Relaxed point defects in In2AlN3 (Cmc21)

Each is one defect in a periodic cell, named by the atoms that it adds and removes. Nearby atoms may have rearranged, and its site needn't be the most stable one. Unless it was free, the lattice is the bulk crystal's, which may come from another functional.

One N vacancy (Al12In24N35), relaxed in r2SCAN+rVV10:
71
Lattice="10.1836 0 0 -5.0918 -8.7911 -5.4287 -10.1836 -17.5821 -21.7147" pbc="T T T"
N -11.731 -22.422 -23.888
N -8.643 -22.386 -23.88
N -5.091 -22.666 -23.626
Al -10.185 -19.582 -21.719
In -6.747 -19.492 -21.698
In -3.449 -19.5 -21.717
N -1.543 -18.648 -21.173
N -8.652 -18.634 -21.134
N -10.181 -21.285 -20.904
N -5.092 -18.359 -20.902
Al -0.211 -15.463 -19.091
In -1.643 -18.617 -19.012
In -8.508 -18.518 -18.962
Al -5.087 -18.523 -19.013
In -6.83 -15.743 -18.951
In -3.488 -15.671 -19.004
N -1.55 -16.529 -18.447
N -5.104 -16.822 -18.186
In -8.504 -16.573 -16.377
Al -5.085 -16.659 -16.295
In -1.648 -16.573 -16.267
Al 0.008 -13.724 -16.297
In -6.735 -13.634 -16.287
In -3.443 -13.636 -16.284
N -6.626 -15.72 -15.741
N -3.55 -15.719 -15.743
N -1.533 -12.792 -15.746
N 1.543 -12.791 -15.743
N 0.032 -15.445 -15.515
In -1.652 -12.742 -13.579
In 1.658 -12.742 -13.574
Al -5.078 -12.646 -13.585
N -6.619 -13.581 -13.015
N -3.548 -13.589 -13.024
N -1.536 -10.662 -13.023
N 1.546 -10.658 -13.024
N 0.002 -13.886 -12.777
N -5.064 -10.927 -12.769
Al -5.087 -10.79 -10.874
In -1.639 -10.71 -10.857
In 1.651 -10.708 -10.858
N 3.556 -9.863 -10.315
N -3.546 -9.847 -10.321
N -5.088 -12.492 -10.047
N 0.003 -9.567 -10.043
In -3.453 -9.802 -8.153
Al -0.001 -9.719 -8.151
Al 5.102 -6.796 -8.178
In 3.444 -9.821 -8.148
In -1.648 -6.873 -8.149
In 1.641 -6.879 -8.145
N -3.551 -7.723 -7.601
N 3.557 -7.728 -7.624
N -0.005 -8.016 -7.325
In -3.437 -7.781 -5.452
In 3.425 -7.79 -5.465
Al 5.096 -4.92 -5.46
Al -0.007 -7.866 -5.43
In -1.643 -4.853 -5.417
In 1.649 -4.844 -5.431
N 1.537 -6.929 -4.881
N 3.557 -4.003 -4.876
N 6.633 -4.002 -4.887
N -1.554 -6.936 -4.841
N 5.088 -6.64 -4.633
Al -0.004 -3.879 -2.728
In 3.418 -3.907 -2.713
In 6.754 -3.945 -2.727
N 6.628 -1.871 -2.168
N 3.544 -1.848 -2.153
N 0.002 -2.171 -1.9
